Relaxed structures: Fm-3m BaTe(100) on R3m GeTe(11-20)

6 cells of BaTe(100) on 6 of GeTe(11-20), with [011] along [4-40-1]; the film is strained by +4.5% and +0.7% in the plane and −0.5% along its normal. The learned potential PET-MAD placed the film on the substrate, for up to three pairs of terminations. DFT then relaxed up to 6 Å on each side of the interface, with the rest of the substrate held and the rest of the film rigid, and the same atoms of each slab alone.

The interface (36 Ba, 66 Ge and 102 Te atoms), relaxed in r2SCAN+rVV10:
204
Lattice="-8.358 6.0019 0 -9.201 -12.0039 0 0 0 56" pbc="T T F"
Te -9.416 -9.243 7.217
Te -13.454 -3.241 7.217
Te -9.135 -3.241 7.217
Te -4.815 -3.241 7.217
Te -8.854 2.761 7.217
Te -4.534 2.761 7.217
Ge -13.539 -5.934 7.486
Ge -9.22 -5.934 7.486
Ge -4.9 -5.934 7.486
Ge -8.939 0.068 7.486
Ge -4.619 0.068 7.486
Ge -0.3 0.068 7.486
Ge -11.441 -9.067 9.097
Ge -7.121 -9.067 9.097
Ge -11.16 -3.065 9.097
Ge -6.84 -3.065 9.097
Ge -2.521 -3.065 9.097
Ge -6.559 2.937 9.097
Te -15.756 -6.221 9.29
Te -11.437 -6.221 9.29
Te -7.117 -6.221 9.29
Te -11.156 -0.219 9.29
Te -6.836 -0.219 9.29
Te -2.517 -0.219 9.29
Te -9.379 -9.209 11.483
Te -13.417 -3.207 11.483
Te -9.098 -3.207 11.483
Te -4.778 -3.207 11.483
Te -8.817 2.794 11.483
Te -4.497 2.794 11.483
Ge -9.288 -11.926 11.562
Ge -13.326 -5.924 11.562
Ge -9.007 -5.924 11.562
Ge -4.687 -5.924 11.562
Ge -8.726 0.078 11.562
Ge -4.406 0.078 11.562
Ge -11.239 -9.016 13.547
Ge -6.92 -9.016 13.547
Te -15.707 -6.209 13.547
Te -11.387 -6.209 13.547
Te -7.068 -6.209 13.547
Ge -10.958 -3.014 13.547
Ge -6.638 -3.014 13.547
Ge -2.319 -3.014 13.547
Te -11.106 -0.207 13.547
Te -6.787 -0.207 13.547
Te -2.467 -0.207 13.547
Ge -6.358 2.988 13.547
Te -9.368 -9.21 15.635
Ge -13.258 -6.015 15.635
Ge -8.939 -6.015 15.635
Ge -4.619 -6.015 15.635
Te -13.407 -3.208 15.635
Te -9.087 -3.208 15.635
Te -4.768 -3.208 15.635
Ge -8.658 -0.013 15.635
Ge -4.338 -0.013 15.635
Ge -0.019 -0.013 15.635
Te -8.806 2.794 15.635
Te -4.487 2.794 15.635
Ge -11.239 -9.016 17.724
Ge -6.92 -9.016 17.724
Te -15.707 -6.209 17.724
Te -11.387 -6.209 17.724
Te -7.068 -6.209 17.724
Ge -10.958 -3.014 17.724
Ge -6.638 -3.014 17.724
Ge -2.319 -3.014 17.724
Te -11.106 -0.207 17.724
Te -6.787 -0.207 17.724
Te -2.467 -0.207 17.724
Ge -6.358 2.988 17.724
Te -9.368 -9.21 19.812
Ge -13.258 -6.015 19.812
Ge -8.939 -6.015 19.812
Ge -4.619 -6.015 19.812
Te -13.407 -3.208 19.812
Te -9.087 -3.208 19.812
Te -4.768 -3.208 19.812
Ge -8.658 -0.013 19.812
Ge -4.338 -0.013 19.812
Ge -0.019 -0.013 19.812
Te -8.806 2.794 19.812
Te -4.487 2.794 19.812
Ge -11.239 -9.016 21.9
Ge -6.92 -9.016 21.9
Te -15.707 -6.209 21.9
Te -11.387 -6.209 21.9
Te -7.068 -6.209 21.9
Ge -10.958 -3.014 21.9
Ge -6.638 -3.014 21.9
Ge -2.319 -3.014 21.9
Te -11.106 -0.207 21.9
Te -6.787 -0.207 21.9
Te -2.467 -0.207 21.9
Ge -6.358 2.988 21.9
Ge -0.112 0.064 23.846
Te -9.39 -9.226 23.949
Ge -4.655 -5.964 23.932
Ge -13.295 -5.945 23.94
Ge -9.023 -5.948 23.905
Te -4.783 -3.224 23.947
Ge -8.689 0.072 23.93
Ge -4.418 0.058 23.915
Te -13.41 -3.209 23.95
Te -9.12 -3.229 24.01
Te -8.8 2.783 23.965
Te -4.508 2.78 23.987
Ge -11.434 -9.009 26.149
Te -11.509 -6.196 26.103
Te -11.127 -0.239 26.091
Te -2.479 -0.204 26.133
Ge -7.147 -9.074 26.203
Te -15.82 -6.212 26.187
Ge -11.099 -3.093 26.18
Ge -6.789 -3.054 26.225
Ge -2.493 -3.065 26.166
Ge -6.536 2.919 26.25
Te -7.112 -6.226 26.254
Te -6.826 -0.203 26.289
Ge -4.838 -5.985 27.85
Ge -13.602 -5.944 27.944
Te -9.372 -9.12 28.039
Ge -4.551 0.023 27.95
Ge -9.487 -11.785 28.051
Te -4.79 -3.314 28.089
Te -9.074 -3.178 28.082
Te -4.517 2.73 28.122
Te -8.88 2.888 28.087
Te -13.615 -3.281 28.152
Ge -8.991 -5.862 28.376
Ge -8.982 0.242 28.369
Te -7.851 -6.053 30.981
Ba -15.682 -3.581 31.227
Te -15.256 -6.999 31.294
Ba -11.696 -6.594 31.257
Ba -4.246 -5.51 31.327
Ba -1.276 -1.514 31.297
Te -8.984 0.84 31.306
Te -11.041 -10.094 31.421
Ba -8.424 -2.578 31.443
Ba -5.353 1.474 31.386
Te -11.975 -3.039 31.478
Te -4.837 -1.964 31.538
Ba -10.996 -10.072 34.824
Te -7.383 -9.516 34.771
Ba -15.198 -7.029 34.794
Te -11.537 -6.568 34.752
Ba -7.947 -6.064 34.81
Te -4.334 -5.55 34.79
Ba -12.118 -3.062 34.837
Ba -9.034 0.935 34.849
Te -5.456 1.485 34.846
Te -9.575 4.412 34.809
Te -8.469 -2.58 34.87
Ba -4.841 -2.032 34.885
Te -11 -10.055 38.311
Ba -7.377 -9.555 38.311
Te -15.179 -7.054 38.311
Ba -11.556 -6.554 38.311
Te -7.933 -6.054 38.311
Ba -4.31 -5.554 38.311
Te -12.112 -3.053 38.311
Ba -8.489 -2.553 38.311
Te -4.866 -2.053 38.311
Ba -1.243 -1.552 38.311
Te -9.045 0.948 38.311
Ba -5.422 1.448 38.311
Ba -11 -10.055 41.804
Te -7.377 -9.555 41.804
Ba -15.179 -7.054 41.804
Te -11.556 -6.554 41.804
Ba -7.933 -6.054 41.804
Te -4.31 -5.554 41.804
Ba -12.112 -3.053 41.804
Te -8.489 -2.553 41.804
Ba -4.866 -2.053 41.804
Te -1.243 -1.552 41.804
Ba -9.045 0.948 41.804
Te -5.422 1.448 41.804
Te -11.003 -10.053 45.284
Ba -7.371 -9.554 45.308
Te -15.182 -7.052 45.284
Ba -11.55 -6.553 45.308
Te -7.936 -6.052 45.284
Ba -4.304 -5.552 45.308
Te -12.115 -3.051 45.284
Ba -8.483 -2.551 45.308
Te -4.869 -2.051 45.284
Ba -1.237 -1.551 45.308
Te -9.048 0.95 45.284
Ba -5.416 1.45 45.308
Ba -10.998 -10.058 48.681
Ba -15.177 -7.057 48.681
Ba -7.931 -6.057 48.681
Ba -12.11 -3.056 48.681
Ba -4.864 -2.055 48.681
Ba -9.043 0.946 48.681
Te -7.376 -9.555 48.764
Te -11.555 -6.554 48.764
Te -4.309 -5.554 48.764
Te -8.488 -2.553 48.764
Te -1.242 -1.552 48.764
Te -5.421 1.449 48.764

The strained slab of Fm-3m BaTe(100) alone (36 Ba and 36 Te atoms), relaxed in r2SCAN+rVV10:
72
Lattice="-8.358 6.0019 0 -9.201 -12.0039 0 0 0 30.72" pbc="T T F"
Te -11.009 -10.058 6.652
Ba -7.383 -9.565 6.734
Te -15.186 -7.058 6.652
Ba -11.563 -6.562 6.734
Te -7.941 -6.057 6.653
Ba -4.314 -5.561 6.735
Te -12.118 -3.057 6.652
Ba -8.493 -2.561 6.736
Te -4.872 -2.055 6.651
Ba -1.252 -1.56 6.733
Te -9.054 0.944 6.652
Ba -5.429 1.441 6.736
Ba -11.006 -10.062 10.109
Te -7.381 -9.557 10.132
Ba -15.183 -7.059 10.111
Te -11.564 -6.555 10.133
Ba -7.939 -6.06 10.109
Te -4.316 -5.555 10.133
Ba -12.117 -3.058 10.11
Te -8.494 -2.553 10.133
Ba -4.871 -2.059 10.11
Te -1.248 -1.556 10.133
Ba -9.051 0.942 10.11
Te -5.428 1.448 10.134
Te -11.005 -10.058 13.616
Ba -7.382 -9.558 13.616
Te -15.184 -7.057 13.616
Ba -11.561 -6.557 13.616
Te -7.938 -6.057 13.616
Ba -4.315 -5.556 13.616
Te -12.117 -3.056 13.616
Ba -8.494 -2.556 13.616
Te -4.871 -2.055 13.616
Ba -1.248 -1.555 13.616
Te -9.05 0.946 13.616
Ba -5.427 1.446 13.616
Ba -11.005 -10.058 17.109
Te -7.382 -9.558 17.109
Ba -15.184 -7.057 17.109
Te -11.561 -6.557 17.109
Ba -7.938 -6.057 17.109
Te -4.315 -5.556 17.109
Ba -12.117 -3.056 17.109
Te -8.494 -2.556 17.109
Ba -4.871 -2.055 17.109
Te -1.248 -1.555 17.109
Ba -9.05 0.946 17.109
Te -5.427 1.446 17.109
Te -11.008 -10.056 20.589
Ba -7.376 -9.556 20.613
Te -15.187 -7.055 20.589
Ba -11.555 -6.555 20.613
Te -7.941 -6.055 20.589
Ba -4.309 -5.555 20.613
Te -12.12 -3.054 20.589
Ba -8.488 -2.554 20.613
Te -4.874 -2.053 20.589
Ba -1.242 -1.554 20.613
Te -9.053 0.948 20.589
Ba -5.421 1.447 20.613
Ba -11.003 -10.061 23.986
Ba -15.182 -7.06 23.986
Ba -7.936 -6.059 23.986
Ba -12.115 -3.058 23.986
Ba -4.869 -2.058 23.986
Ba -9.048 0.943 23.986
Te -7.381 -9.558 24.069
Te -11.56 -6.557 24.069
Te -4.314 -5.556 24.069
Te -8.493 -2.555 24.069
Te -1.247 -1.555 24.069
Te -5.426 1.446 24.069
